Relaxed structures: P63/m Si3N4(11-20) on I41/a BaMoO4(101)

2 cells of Si3N4(11-20) on 2 of BaMoO4(101), with [0001] along [010]; the film is strained by +4.9% and −3.7% in the plane and −1.0% along its normal. The learned potential PET-MAD placed the film on the substrate, for up to three pairs of terminations. DFT then relaxed up to 6 Å on each side of the interface, with the rest of the substrate held and the rest of the film rigid, and the same atoms of each slab alone.

The strained slab of P63/m Si3N4(11-20) alone (80 N and 60 Si atoms), relaxed in r2SCAN+rVV10:
140
Lattice="5.5882 0 0 0 13.807 0 0 0 33.6" pbc="T T F"
N 3.657 4.386 7.01
Si 2.067 5.291 7.125
Si 5.247 5.291 7.125
Si 3.657 2.769 7.544
N 2.295 1.932 7.928
N 5.018 1.932 7.928
N 0.863 4.284 7.902
N 2.271 6.642 8.105
N 5.043 6.642 8.105
Si 0.863 2.714 8.356
Si 3.657 7.149 8.996
Si 0.863 7.162 9.005
N 2.239 13.184 9.232
N 5.074 13.184 9.232
N 0.863 8.81 9.259
N 3.657 8.8 9.261
Si 2.331 0.998 9.513
Si 4.981 0.998 9.513
N 0.862 1.936 10.038
N 3.656 1.762 10.29
N 3.657 6.141 10.464
N 0.863 6.163 10.477
Si 2.258 12.188 10.63
Si 5.056 12.188 10.63
Si 0.863 9.465 10.824
Si 3.657 9.464 10.821
N 0.863 11.213 10.779
N 3.657 11.215 10.769
Si 2.26 5.703 11.348
Si 5.053 5.703 11.348
N 2.264 3.92 11.509
N 5.049 3.92 11.509
Si 3.656 2.907 11.617
Si 0.862 2.951 11.611
N 2.261 8.933 11.672
N 5.054 8.933 11.672
N 2.258 13.417 11.926
N 5.057 13.417 11.926
Si 0.863 0.084 12.774
Si 3.657 0.098 12.773
N 0.862 1.849 12.935
N 3.657 1.851 12.981
N 2.261 6.371 12.956
N 5.053 6.371 12.956
Si 2.26 8.127 13.188
Si 5.054 8.127 13.188
N 0.863 8.67 14.016
N 3.657 8.67 14.016
N 0.864 13.08 14.299
N 3.658 13.08 14.299
N 0.863 4.308 14.396
N 3.657 4.308 14.396
Si 2.26 5.324 14.356
Si 5.054 5.324 14.356
Si 0.861 2.546 14.559
Si 3.655 2.546 14.559
Si 2.262 12.568 15.145
Si 5.056 12.568 15.145
Si 0.862 9.791 15.348
Si 3.656 9.791 15.348
N 2.259 10.807 15.311
N 5.053 10.807 15.311
N 2.259 2.03 15.403
N 5.053 2.03 15.403
N 2.26 6.45 15.685
N 5.054 6.45 15.685
Si 0.863 6.989 16.516
Si 3.657 6.989 16.516
N 0.862 8.735 16.733
N 3.656 8.735 16.733
N 2.26 13.284 16.731
N 5.054 13.284 16.731
Si 2.26 1.223 16.948
Si 5.054 1.223 16.948
N 0.863 1.766 17.777
N 3.657 1.766 17.777
N 0.864 6.177 18.059
N 3.658 6.177 18.059
Si 2.26 12.227 18.116
Si 5.054 12.227 18.116
N 0.863 11.211 18.157
N 3.657 11.211 18.157
Si 0.861 9.45 18.32
Si 3.655 9.45 18.32
Si 2.262 5.664 18.905
Si 5.056 5.664 18.905
Si 0.862 2.888 19.109
Si 3.656 2.888 19.109
N 2.259 3.903 19.072
N 5.053 3.903 19.072
N 2.259 8.934 19.164
N 5.053 8.934 19.164
N 2.26 13.354 19.445
N 5.054 13.354 19.445
Si 0.863 0.085 20.277
Si 3.657 0.085 20.277
N 0.862 1.831 20.494
N 3.656 1.831 20.494
N 2.26 6.381 20.492
N 5.054 6.381 20.492
Si 2.259 8.136 20.709
Si 5.053 8.136 20.709
N 0.862 8.668 21.508
N 3.656 8.668 21.508
N 0.862 13.056 21.785
N 3.656 13.056 21.785
N 0.862 4.317 21.889
N 3.656 4.317 21.889
Si 2.259 5.333 21.878
Si 5.053 5.333 21.878
Si 0.86 2.577 22.065
Si 3.654 2.577 22.065
Si 2.26 12.533 22.66
Si 5.054 12.533 22.66
N 2.26 10.789 22.799
N 5.054 10.789 22.799
N 2.257 2.122 22.946
N 5.051 2.122 22.946
Si 0.863 9.782 22.894
Si 3.657 9.782 22.894
N 2.257 6.376 23.264
N 5.051 6.376 23.264
Si 0.86 7.048 24.028
Si 3.654 7.048 24.028
N 0.863 8.718 24.233
N 3.657 8.718 24.233
N 2.253 13.283 24.19
N 5.047 13.283 24.19
Si 2.256 1.105 24.371
Si 5.05 1.105 24.371
N 0.859 1.695 25.28
N 3.653 1.695 25.28
N 0.86 6.274 25.652
N 3.654 6.274 25.652
Si 0.863 3.131 26.062
Si 3.657 3.131 26.062
N 2.26 3.934 26.452
N 5.054 3.934 26.452
Si 2.257 5.869 26.58
Si 5.051 5.869 26.58

The interface (16 Ba, 16 Mo, 80 N, 64 O and 60 Si atoms), relaxed in r2SCAN+rVV10:
236
Lattice="5.5882 0 0 0 13.807 0 0 0 53.76" pbc="T T F"
O 1.74 6.778 6.57
O 4.534 13.681 6.57
Ba 2.875 1.938 6.694
Ba 0.081 8.841 6.694
O 3.39 4.451 6.869
O 0.596 11.354 6.869
O 0.619 3.23 7.44
O 3.413 10.133 7.44
Mo 2.848 5.932 7.643
Mo 0.053 12.836 7.643
O 1.462 0.104 7.904
O 4.256 7.007 7.904
O 4.243 1.824 8.892
O 1.449 8.728 8.892
Mo 0 2.98 9.06
Mo 2.795 9.883 9.06
O 2.1 5.572 9.221
O 4.894 12.476 9.221
O 4.93 4.432 9.836
O 2.136 11.335 9.836
O 1.326 2.365 10.068
O 4.12 9.268 10.068
Ba 2.799 0.085 10.334
Ba 0.005 6.988 10.334
Ba 2.794 4.136 11.605
Ba 0 11.039 11.605
O 4.29 1.877 11.848
O 1.496 8.78 11.848
O 3.486 6.719 12.097
O 0.692 13.623 12.097
O 0.692 5.648 12.571
O 3.486 12.552 12.571
Mo 0 1.249 12.883
Mo 2.794 8.153 12.883
O 1.299 2.437 13.114
O 4.093 9.34 13.114
O 4.29 4.079 13.929
O 1.496 10.982 13.929
Mo 0 5.266 14.161
Mo 2.794 12.17 14.161
O 4.896 0.867 14.472
O 2.102 7.771 14.472
O 4.896 6.7 14.946
O 2.102 13.603 14.946
O 1.299 4.639 15.195
O 4.093 11.542 15.195
Ba 2.794 2.38 15.438
Ba 0 9.284 15.438
Ba 2.794 6.397 16.715
Ba 0 13.301 16.715
O 4.29 4.138 16.959
O 1.496 11.042 16.959
O 0.692 2.078 17.207
O 3.486 8.981 17.207
O 3.486 1.007 17.681
O 0.692 7.91 17.681
Mo 0 3.511 17.993
Mo 2.794 10.414 17.993
O 1.299 4.699 18.224
O 4.093 11.602 18.224
O 4.29 6.34 19.039
O 1.496 13.244 19.039
Mo 2.794 0.625 19.271
Mo 0 7.528 19.271
O 4.896 3.129 19.582
O 2.102 10.032 19.582
O 2.102 2.058 20.056
O 4.896 8.961 20.056
O 1.299 6.901 20.305
O 4.093 13.804 20.305
Ba 2.794 4.642 20.548
Ba 0 11.545 20.548
Ba 2.793 8.689 21.763
Ba 5.585 1.663 21.953
O 4.13 6.272 22.087
O 1.623 13.405 22.192
O 0.628 4.24 22.3
O 3.536 11.276 22.296
O 0.763 10.177 22.707
Mo 5.527 5.718 23.046
O 1.217 6.938 23.114
Mo 2.867 12.641 23.218
O 4.161 0.003 23.616
O 3.738 2.846 23.673
O 4.29 8.595 23.981
Mo 5.564 9.808 24.267
O 4.958 5.428 24.66
O 2.074 12.182 24.706
O 1.454 1.649 24.848
O 4.799 11.214 24.994
Mo 2.793 2.742 25.122
Ba 2.665 7.024 25.269
O 2.11 4.285 25.393
O 1.141 9.148 25.383
Ba 0.1 13.328 25.954
O 3.665 2.232 26.818
N 3.71 6.247 27.539
N 0.964 6.282 27.495
Si 5.144 5.746 28.093
Si 2.32 5.724 28.199
Si 3.707 2.899 28.317
N 5.103 3.929 28.416
N 2.332 3.938 28.506
N 2.26 13.455 28.545
N 5.08 13.442 28.591
Si 0.913 3.149 28.81
Si 3.658 0.003 29.318
Si 0.89 13.777 29.369
N 3.695 1.823 29.671
N 0.891 1.811 29.783
N 2.314 6.191 29.949
N 5.119 6.188 29.909
Si 2.292 7.636 30.737
Si 5.089 7.628 30.713
N 0.894 8.595 30.873
N 3.692 8.593 30.871
N 3.675 13.075 31.041
N 0.885 13.066 31.057
Si 2.308 5.072 31.207
Si 5.083 5.081 31.18
Si 3.692 2.329 31.276
Si 0.895 2.328 31.384
N 0.898 4.135 31.392
N 3.699 4.133 31.418
Si 2.287 12.601 31.875
Si 5.069 12.604 31.87
Si 0.889 9.834 32.145
Si 3.686 9.832 32.144
N 2.288 10.795 32.096
N 5.08 10.798 32.094
N 2.309 1.867 32.188
N 5.071 1.864 32.189
N 2.289 6.549 32.413
N 5.083 6.548 32.401
Si 0.889 7.004 33.365
Si 3.688 7.004 33.366
N 0.889 8.718 33.527
N 3.685 8.717 33.527
N 2.285 13.224 33.535
N 5.078 13.223 33.534
Si 2.289 1.162 33.74
Si 5.083 1.162 33.74
N 0.891 1.705 34.569
N 3.685 1.705 34.569
N 0.893 6.115 34.851
N 3.687 6.115 34.851
N 0.892 11.15 34.949
N 3.686 11.15 34.949
Si 2.289 12.166 34.908
Si 5.083 12.166 34.908
Si 0.89 9.388 35.111
Si 3.684 9.388 35.111
Si 2.29 5.603 35.697
Si 5.085 5.603 35.697
Si 0.891 2.826 35.901
Si 3.685 2.826 35.901
N 2.288 3.842 35.863
N 5.082 3.842 35.863
N 2.287 8.872 35.956
N 5.081 8.872 35.956
N 2.289 13.292 36.237
N 5.083 13.292 36.237
Si 0.892 0.024 37.069
Si 3.686 0.024 37.069
N 0.89 1.769 37.285
N 3.684 1.769 37.285
N 2.289 6.319 37.284
N 5.083 6.319 37.284
Si 2.289 8.065 37.501
Si 5.083 8.065 37.501
N 0.891 8.608 38.329
N 3.685 8.608 38.329
N 0.893 13.019 38.612
N 3.687 13.019 38.612
N 0.892 4.246 38.71
N 3.686 4.246 38.71
Si 2.289 5.262 38.669
Si 5.083 5.262 38.669
Si 0.89 2.485 38.872
Si 3.684 2.485 38.872
Si 2.29 12.506 39.458
Si 5.085 12.506 39.458
N 2.288 10.745 39.624
N 5.082 10.745 39.624
N 2.287 1.969 39.717
N 5.081 1.969 39.717
Si 0.891 9.729 39.661
Si 3.685 9.729 39.661
N 2.289 6.388 39.998
N 5.083 6.388 39.998
Si 0.892 6.927 40.829
Si 3.686 6.927 40.829
N 0.89 8.673 41.046
N 3.684 8.673 41.046
N 2.289 13.222 41.044
N 5.083 13.222 41.044
Si 2.288 1.115 41.212
Si 5.082 1.115 41.212
N 0.891 1.562 42.187
N 3.685 1.562 42.187
N 0.891 6.189 42.364
N 3.685 6.189 42.364
Si 2.288 12.1 42.421
Si 5.082 12.1 42.421
N 0.891 11.132 42.492
N 3.685 11.132 42.492
Si 0.889 9.324 42.684
Si 3.684 9.324 42.684
N 2.289 3.931 43.204
N 5.083 3.931 43.204
Si 2.289 5.723 43.191
Si 5.083 5.723 43.191
Si 0.892 2.979 43.387
Si 3.686 2.979 43.387
N 2.287 8.85 43.51
N 5.081 8.85 43.51
N 2.288 13.323 43.725
N 5.082 13.323 43.725
Si 0.891 0.468 43.891
Si 3.686 0.468 43.891
N 0.886 1.915 44.702
N 3.68 1.915 44.702
N 2.283 6.264 44.785
N 5.077 6.264 44.785
Si 2.285 8.144 45.203
Si 5.079 8.144 45.203
Si 2.283 5.031 45.872
Si 5.077 5.031 45.872
N 0.887 8.391 45.972
N 3.681 8.391 45.972
N 0.886 4.219 46.266
N 3.68 4.219 46.266
Si 0.886 2.279 46.549
Si 3.68 2.279 46.549
N 2.283 1.826 47.178
N 5.077 1.826 47.178

The strained slab of P63/m Si3N4(11-20) alone (80 N and 60 Si atoms), relaxed in r2SCAN+rVV10:
140
Lattice="5.5882 0 0 0 13.807 0 0 0 33.6" pbc="T T F"
N 0.869 6.252 6.885
N 3.663 6.252 6.885
Si 2.266 5.788 7.506
Si 5.06 5.789 7.506
N 2.266 3.878 7.798
N 5.06 3.878 7.798
N 2.267 13.481 8.088
N 5.061 13.481 8.088
Si 0.869 3.066 8.21
Si 3.663 3.066 8.21
Si 0.87 13.742 8.841
Si 3.664 13.742 8.841
N 0.869 1.83 9.286
N 3.664 1.83 9.286
N 2.266 6.184 9.364
N 5.06 6.184 9.364
Si 2.266 7.629 10.168
Si 5.06 7.629 10.168
N 0.869 8.581 10.356
N 3.663 8.581 10.356
N 3.664 13.05 10.569
N 0.87 13.05 10.569
Si 2.266 5.109 10.666
Si 5.06 5.109 10.666
Si 0.869 2.35 10.876
Si 3.663 2.35 10.876
N 0.869 4.154 10.858
N 3.663 4.154 10.858
Si 2.267 12.577 11.38
Si 5.061 12.577 11.38
Si 0.869 9.808 11.647
Si 3.663 9.808 11.647
N 2.266 10.769 11.604
N 5.06 10.769 11.604
N 2.266 1.896 11.725
N 5.061 1.896 11.725
N 2.267 6.53 11.891
N 5.061 6.53 11.891
Si 0.87 6.979 12.861
Si 3.664 6.979 12.861
N 0.869 8.69 13.031
N 3.663 8.69 13.031
N 2.267 13.204 13.043
N 5.061 13.204 13.043
Si 2.267 1.139 13.248
Si 5.061 1.139 13.248
N 0.869 1.682 14.076
N 3.663 1.682 14.076
N 0.871 6.093 14.359
N 3.665 6.093 14.359
Si 2.267 12.143 14.416
Si 5.061 12.143 14.416
N 0.87 11.127 14.457
N 3.664 11.127 14.457
Si 0.868 9.366 14.619
Si 3.662 9.366 14.619
Si 2.268 5.58 15.205
Si 5.063 5.58 15.205
Si 0.869 2.803 15.408
Si 3.663 2.803 15.408
N 2.266 3.819 15.371
N 5.06 3.819 15.371
N 2.265 8.85 15.463
N 5.059 8.85 15.463
N 2.267 13.269 15.745
N 5.061 13.269 15.745
Si 0.87 0.001 16.576
Si 3.664 0.001 16.576
N 0.868 1.747 16.793
N 3.662 1.747 16.793
N 2.267 6.296 16.791
N 5.061 6.296 16.791
Si 2.267 8.043 17.009
Si 5.061 8.043 17.009
N 0.869 8.586 17.837
N 3.663 8.586 17.837
N 0.871 12.996 18.119
N 3.665 12.996 18.119
N 0.87 4.223 18.217
N 3.664 4.223 18.217
Si 2.267 5.24 18.177
Si 5.061 5.24 18.177
Si 0.868 2.462 18.38
Si 3.662 2.462 18.38
Si 2.268 12.484 18.965
Si 5.063 12.484 18.965
N 2.266 10.723 19.132
N 5.06 10.723 19.132
N 2.265 1.946 19.224
N 5.059 1.946 19.224
Si 0.869 9.707 19.169
Si 3.663 9.707 19.169
N 2.267 6.366 19.505
N 5.061 6.366 19.505
Si 0.87 6.905 20.337
Si 3.664 6.905 20.337
N 0.868 8.65 20.554
N 3.662 8.65 20.554
N 2.267 13.2 20.552
N 5.061 13.2 20.552
Si 2.266 1.092 20.72
Si 5.06 1.092 20.72
N 0.869 1.539 21.695
N 3.663 1.539 21.695
N 0.869 6.167 21.872
N 3.663 6.167 21.872
Si 2.266 12.078 21.928
Si 5.06 12.078 21.928
N 0.869 11.11 21.999
N 3.663 11.11 21.999
Si 0.868 9.301 22.192
Si 3.662 9.301 22.192
N 2.267 3.909 22.712
N 5.061 3.909 22.712
Si 2.267 5.7 22.699
Si 5.061 5.7 22.699
Si 0.87 2.956 22.895
Si 3.664 2.956 22.895
N 2.265 8.827 23.018
N 5.059 8.827 23.018
N 2.266 13.301 23.233
N 5.06 13.301 23.233
Si 0.87 0.446 23.399
Si 3.664 0.446 23.399
N 0.864 1.893 24.21
N 3.658 1.893 24.21
N 2.261 6.241 24.292
N 5.055 6.241 24.292
Si 2.263 8.121 24.71
Si 5.057 8.121 24.71
Si 2.261 5.009 25.38
Si 5.055 5.009 25.38
N 0.865 8.368 25.48
N 3.659 8.368 25.48
N 0.864 4.197 25.773
N 3.658 4.197 25.773
Si 0.864 2.257 26.056
Si 3.658 2.257 26.056
N 2.261 1.804 26.686
N 5.055 1.804 26.686
